Relaxed surfaces of CeSiO (R-3m)

Miller indices refer to the conventional cell with roughly a = 3.9 Å, c = 24.0 Å. A slab's termination, or an adsorbate's site, needn't be the most stable one. Unless it was free, the lattice is the bulk crystal's, which may come from another functional.

A (10-14) slab (8 Ce, 8 O and 8 Si atoms), relaxed in r2SCAN:
24
Lattice="3.9375 0 0 0 9.4901 0 0 0 26.3833" pbc="T T F"
O 0 4.276 8.006
Si 0 8.051 8.332
Ce 1.969 5.397 8.477
Ce 0 2.253 9.049
Si 1.969 9.195 8.989
O 1.969 3.309 9.701
O 1.969 5.978 10.755
Si 1.969 0.184 11.361
Ce 0 7.136 11.43
Si 0 1.38 12.025
Ce 1.969 3.933 11.969
O 0 5.064 12.626
O 0 7.693 13.758
Si 0 1.887 14.358
Ce 1.969 8.825 14.414
Si 1.969 3.084 15.022
Ce 0 5.622 14.953
O 1.969 6.78 15.628
O 1.969 9.449 16.682
Ce 0 1.014 17.334
Si 1.969 3.563 17.394
Ce 1.969 7.361 17.906
Si 0 4.707 18.051
O 0 8.481 18.377

A (10-17) slab (10 Ce, 10 O and 10 Si atoms), relaxed in r2SCAN:
30
Lattice="3.9375 0 0 -1.9688 11.5195 0 0 0 26.637" pbc="T T F"
Ce -0.001 1.696 8.195
O 1.969 2.903 8.218
Si 1.969 9.745 8.191
O 1.968 6.237 8.667
Si 0 10.941 8.67
Ce 0 7.354 8.924
Ce 1.972 4.395 9.997
O -0.002 5.541 10.54
Si 1.971 0.531 10.819
O 0.001 8.359 11.048
Si 0.002 1.878 11.135
Ce 1.969 9.64 11.439
Ce 0 6.632 12.637
O 1.969 7.876 13.05
Si -0.004 2.857 13.298
Si 1.965 4.209 13.338
O 1.969 10.709 13.586
Ce 1.969 0.434 13.999
Ce 1.969 8.945 15.197
Si 1.971 5.188 15.501
O 0.001 10.226 15.588
Si 0.002 6.535 15.817
O 1.967 1.524 16.096
Ce 0.003 2.671 16.639
Ce 0 11.231 17.712
O -0.001 0.829 17.969
Si 0 7.644 17.966
O 0 4.163 18.418
Ce 1.967 5.371 18.441
Si 1.969 8.841 18.445

A (1 0 -1 10) slab (12 Ce, 12 O and 12 Si atoms, net moment 3.6 μB), relaxed in r2SCAN:
36
Lattice="3.9375 0 0 0 14.0922 0 0 0 27.9161" pbc="T T F"
O 1.969 2.758 8.148
Ce 0 1.516 8.296
Si 0 12.136 8.834
Si 1.969 13.412 9.056
Ce 1.969 4.254 9.881
O 0 5.431 9.917
O 0 8.763 9.886
Ce 1.969 9.909 9.953
Si 1.969 0.727 11.043
Si 0 2.07 11.21
Ce 0 7.163 11.488
O 1.969 8.379 11.836
O 1.969 11.238 11.87
Ce 0 12.574 12.054
Si 1.969 4.887 12.939
Si 0 3.511 13.104
Ce 1.969 9.801 13.731
O 0 11.109 13.917
O 0 13.993 13.997
Ce 1.969 1.206 14.189
Si 0 7.505 14.808
Si 1.969 6.129 14.944
Ce 0 12.526 15.861
O 1.969 13.854 16.045
O 1.969 2.63 16.088
Ce 0 3.82 16.438
Si 0 8.938 16.707
Si 1.969 10.284 16.881
Ce 1.969 1.073 17.976
O 0 2.227 18.029
O 0 5.558 17.983
Ce 1.969 6.75 17.998
Si 1.969 11.68 18.888
Si 0 12.963 19.068
Ce 0 9.48 19.626
O 1.969 8.238 19.748
